Relaxed surfaces of W2LiSmO8 (I-4)

Miller indices refer to the conventional cell with roughly a = 5.2 Å, c = 11.2 Å. A slab's termination, or an adsorbate's site, needn't be the most stable one. Unless it was free, the lattice is the bulk crystal's, which may come from another functional.

A (112) slab (4 Li, 32 O, 4 Sm and 8 W atoms), relaxed in r2SCAN with the first 22 atoms held:
48
Lattice="6.6948 0 0 0 7.3736 0 0 0 28.2143" pbc="T T F"
O 4.01 5.142 11.763
O 6.293 3.374 11.899
O 3.666 2.231 12.285
Li 4.665 0 12.569
Sm 1.317 1.843 12.569
W 4.665 3.687 12.569
W 1.317 5.53 12.569
O 2.294 7.007 12.831
O 6.397 5.85 13.273
O 1.943 4.053 13.364
O 5.994 1.524 13.885
O 4.689 4 14.329
O 1.98 1.456 14.84
O 4.262 7.061 14.977
O 1.635 5.918 15.362
W 2.634 0 15.647
W 5.982 1.843 15.647
Li 2.634 3.687 15.647
Sm 5.982 5.53 15.647
O 0.264 3.321 15.909
O 6.607 0.366 16.442
O 4.367 2.163 16.351
O 3.12 1.738 7.801
O 6.104 1.419 8.727
O 1.623 6.935 8.8
O 5.617 5.954 9.026
W 3.335 1.904 9.485
W 0.004 7.318 9.464
Sm 3.404 5.639 9.595
O 4.318 3.422 9.695
Li 6.431 3.112 9.751
O 1.723 2.309 10.197
O 3.94 0.364 10.273
O 1.357 5.196 10.818
O 0.051 0.275 11.246
O 3.969 5.251 16.958
O 2.632 0.345 17.403
O 6.533 5.216 17.944
O 2.208 3.155 18.056
Li 0.789 6.909 18.244
O 6.247 2.309 18.395
Sm 4.049 1.909 18.641
W 0.628 3.738 18.729
W 3.822 5.545 18.737
O 2.107 5.695 19.128
O 4.592 7.082 19.279
O 4.385 4.083 19.583
O 0.704 3.758 20.434

A (100) slab (4 Li, 32 O, 4 Sm and 8 W atoms), relaxed in r2SCAN with the first 16 atoms held:
48
Lattice="5.2139 0 0 0 11.1764 0 0 0 25.8216" pbc="T T F"
Li 2.607 0 11.607
Sm 0 2.794 11.607
W 2.607 5.588 11.607
W 0 8.382 11.607
O 1.356 4.598 12.415
O 3.944 9.342 12.426
O 1.788 1.834 12.944
O 3.415 6.578 12.858
O 0.819 7.422 12.878
O 4.406 0.99 12.964
O 3.877 3.754 13.396
O 1.251 10.186 13.406
W 0 0 14.214
W 2.607 2.794 14.214
Li 0 5.588 14.214
Sm 2.607 8.382 14.214
O 4.23 0.977 7.967
O 1.606 1.258 7.977
O 3.406 3.653 8.054
O 1.024 9.814 8.138
W 0.109 0.028 8.928
W 2.462 2.483 8.96
Li 4.786 4.487 9.025
Sm 2.57 8.575 9.22
O 1.109 3.525 9.63
O 4.02 10.137 9.74
O 1.876 6.612 10.328
O 4.455 7.456 10.288
O 0.758 0.845 10.41
O 3.346 1.917 10.425
O 3.855 4.618 10.781
O 1.345 9.35 10.888
O 1.262 3.762 14.933
O 3.966 10.207 15.041
O 1.849 6.433 15.412
O 4.475 7.505 15.396
O 0.731 1.024 15.493
O 3.366 1.867 15.534
O 3.801 4.548 16.081
O 1.498 9.113 16.192
Sm 0.037 2.987 16.601
Li 3.034 10.076 16.796
W 2.498 5.616 16.894
W 0.145 8.071 16.862
O 1.583 4.226 17.684
O 1 6.846 17.845
O 4.415 9.241 17.767
O 3.591 6.565 17.854

A (114) slab (5 Li, 40 O, 5 Sm and 10 W atoms), relaxed in r2SCAN with the first 28 atoms held:
60
Lattice="7.3736 0 0 3.6868 9.2519 0 0 0 28.8066" pbc="T T F"
O 5.142 2.528 12.127
O 7.74 1.053 12.187
O 7.061 5.752 12.169
O 9.536 7.129 12.184
O 3.321 0.544 12.572
O 4 5.134 12.638
W 3.687 3.375 12.728
Li 7.374 3.375 12.728
Sm 5.53 6.532 13.841
W 9.217 6.532 13.841
O 5.918 0.088 13.976
O 8.898 4.775 13.968
O 3.374 2.813 14.396
O 5.85 4.191 14.411
O 7.74 7.367 14.413
O 5.142 8.841 14.354
O 3.321 6.857 14.799
O 7.686 2.195 14.864
Li 3.687 0.437 14.955
W 7.374 0.437 14.955
Sm 1.843 3.594 16.068
W 5.53 3.594 16.068
O 5.211 1.837 16.195
O 5.918 6.402 16.203
O 2.163 1.253 16.637
O 4.053 4.428 16.64
O 8.829 5.903 16.581
O 10.748 9.127 16.623
O 7.098 3.04 8.074
O 4.243 3.472 9.259
W 5.97 2.874 9.432
Sm 1.867 3.228 9.412
O 5.972 5.855 9.602
O 5.852 1.13 9.677
O 8.875 5.45 9.747
O 1.967 0.913 9.931
O 7.637 8.039 10.443
W 7.432 6.264 10.496
O 7.153 3.439 10.663
Li 4.298 6.168 10.778
W 1.825 0.252 11.581
O 2.311 3.063 11.63
O 5.05 7.77 11.609
Sm 5.442 0.147 11.741
O 7.027 3.864 16.992
W 7.403 6.746 17.257
O 8.005 8.447 17.294
Li 4.291 6.614 17.449
O 5.476 8.072 18.181
W 1.874 0.57 18.296
Sm 5.512 0.881 18.316
O 2.043 3.509 18.413
O 5.137 3.066 18.777
O 7.279 6.017 18.829
Li 7.531 4.057 18.916
O 7.704 1.137 19.038
O 3.827 5.725 19.069
O 3.323 0.937 19.263
W 3.599 4.002 19.286
O 3.338 3.756 20.955

A (110) slab (3 Li, 24 O, 3 Sm and 6 W atoms), relaxed in r2SCAN with the first 16 atoms held:
36
Lattice="6.6948 0 0 -2.6342 6.1548 0 0 0 27.6098" pbc="T T F"
O 5.366 1.316 11.349
O 2.685 2.271 11.417
O 4.752 3.873 12.506
O 2.005 4.838 12.56
Li 0 0 12.872
W 2.03 3.077 12.872
O 2.37 0.262 13.239
O 0.402 2.408 13.185
O 3.029 2.793 14.328
O 4.962 0.704 14.396
W 3.347 0 14.716
Sm -1.317 3.077 14.716
O 0.701 4.393 15.035
O -1.98 5.348 15.104
O 2.722 0.795 16.193
O -0.025 1.76 16.246
O -1.981 5.965 7.835
O -0.308 2.055 9.127
W -0.113 0.29 9.28
O 2.301 5.588 9.415
Li 2.234 3.661 9.582
O 4.229 3.556 9.742
O -1.536 6.148 10.62
O 0.331 3.9 10.78
W -1.291 3.094 10.942
Sm 3.371 0.007 10.968
Li 2.087 2.662 15.949
W 6.649 0.017 16.507
O 4.079 3.252 16.917
O 2.35 5.631 16.919
O -1.672 5.888 17.944
Sm 0.599 5.56 18.336
W 4.051 3.179 18.691
O 3.757 1.434 19.121
O 2.618 4.125 19.187
O -1.052 3.735 19.269
